Relaxed surfaces of NdO2FH2 (P21/m)

Miller indices refer to the conventional cell with roughly a = 6.3 Å, b = 3.7 Å, c = 6.2 Å, beta = 119.5°. A slab's termination, or an adsorbate's site, needn't be the most stable one. Unless it was free, the lattice is the bulk crystal's, which may come from another functional.

A (10-1) slab (4 F, 8 H, 4 Nd and 8 O atoms), relaxed in r2SCAN+rVV10:
24
Lattice="3.7344 0 0 0 6.1971 0 0 0 25.5696" pbc="T T F"
H 2.801 1.626 7.269
O 2.801 2.454 7.756
H 0.934 0.139 8.682
F 2.801 4.712 9.042
Nd 0.934 3.042 9.149
O 0.934 0.667 9.486
O 2.801 2.393 10.699
F 0.934 4.522 11.034
Nd 2.801 6.153 10.991
H 2.801 2.993 11.452
H 0.934 1.782 12.214
O 0.934 0.832 12.36
O 2.801 5.098 13.209
H 2.801 4.148 13.356
H 0.934 2.937 14.118
F 2.801 1.408 14.535
Nd 0.934 5.974 14.579
O 0.934 3.537 14.87
O 2.801 5.263 16.084
Nd 2.801 2.888 16.421
F 0.934 1.219 16.527
H 2.801 5.791 16.887
O 0.934 3.476 17.814
H 0.934 4.304 18.301

A (100) slab (4 F, 8 H, 4 Nd and 8 O atoms), relaxed in r2SCAN+rVV10:
24
Lattice="3.7344 0 0 0 6.3474 0 0 0 25.3321" pbc="T T F"
F 2.801 2.458 7.866
H 2.801 5.374 8.004
H 0.934 0.317 8.614
O 2.801 4.938 8.862
Nd 0.934 3.18 9.154
O 0.934 0.796 9.447
O 2.801 2.516 10.66
Nd 2.801 0.06 10.856
O 0.934 4.74 11.018
H 2.801 3.109 11.417
H 0.934 4.383 11.912
F 0.934 0.902 12.267
F 2.801 5.409 13.065
H 2.801 1.928 13.42
H 0.934 3.202 13.915
O 2.801 1.571 14.314
Nd 0.934 6.251 14.477
O 0.934 3.795 14.672
O 2.801 5.515 15.885
Nd 2.801 3.131 16.178
O 0.934 1.373 16.47
H 2.801 5.994 16.718
H 0.934 0.937 17.328
F 0.934 3.853 17.466

A (001) slab (4 F, 8 H, 4 Nd and 8 O atoms), relaxed in r2SCAN+rVV10:
24
Lattice="3.7344 0 0 0 6.2158 0 0 0 25.4497" pbc="T T F"
H 0.934 1.707 7.252
O 0.934 2.55 7.712
H 0.934 5.373 8.089
O 0.934 4.885 8.918
Nd 2.801 3.204 9.101
F 2.801 0.865 9.47
F 0.934 2.508 10.574
Nd 0.934 0.105 10.898
O 2.801 4.701 11.024
H 2.801 4.38 11.93
H 2.801 2.059 12.126
O 2.801 1.106 12.264
O 0.934 5.413 13.186
H 0.934 4.46 13.324
H 0.934 2.139 13.519
O 0.934 1.818 14.426
Nd 2.801 0.198 14.551
F 2.801 4.011 14.875
F 0.934 5.654 15.98
Nd 0.934 3.315 16.349
O 2.801 1.634 16.532
H 2.801 1.146 17.36
O 2.801 3.969 17.738
H 2.801 4.812 18.198

A (20-1) slab (8 F, 16 H, 8 Nd and 16 O atoms), relaxed in r2SCAN+rVV10:
48
Lattice="3.7344 0 0 0 10.8973 0 0 0 28.8378" pbc="T T F"
H 2.801 7.074 7.336
H 0.934 4.971 7.772
O 2.801 7.474 8.208
O 0.934 5.019 8.732
F 0.934 2.373 9.005
Nd 0.934 7.235 9.707
Nd 2.801 3.6 9.815
F 2.801 8.718 10.482
H 2.801 0.819 10.728
O 2.801 5.886 10.69
H 0.934 10.289 10.969
O 2.801 1.642 11.227
O 0.934 3.751 11.438
H 2.801 6.028 11.642
H 0.934 4.638 11.811
O 0.934 10.352 11.929
F 0.934 7.539 12.098
Nd 0.934 1.722 12.837
Nd 2.801 8.995 12.894
F 2.801 3.163 13.602
O 2.801 0.364 13.836
H 2.801 6.098 13.985
H 0.934 4.678 14.051
O 2.801 7 14.32
O 0.934 9.086 14.518
H 2.801 0.511 14.787
H 0.934 9.989 14.852
O 0.934 4.826 15.002
F 0.934 2.026 15.235
Nd 0.934 7.092 15.944
Nd 2.801 3.467 16
F 2.801 8.548 16.739
O 2.801 5.735 16.909
H 2.801 0.552 17.027
H 0.934 10.058 17.196
O 2.801 1.438 17.4
O 0.934 3.548 17.611
H 2.801 5.797 17.869
H 0.934 4.37 18.11
O 0.934 10.201 18.148
F 0.934 7.369 18.356
Nd 0.934 1.589 19.023
Nd 2.801 8.852 19.131
F 2.801 2.816 19.832
O 2.801 0.17 20.106
O 0.934 8.613 20.63
H 2.801 0.218 21.066
H 0.934 9.012 21.502
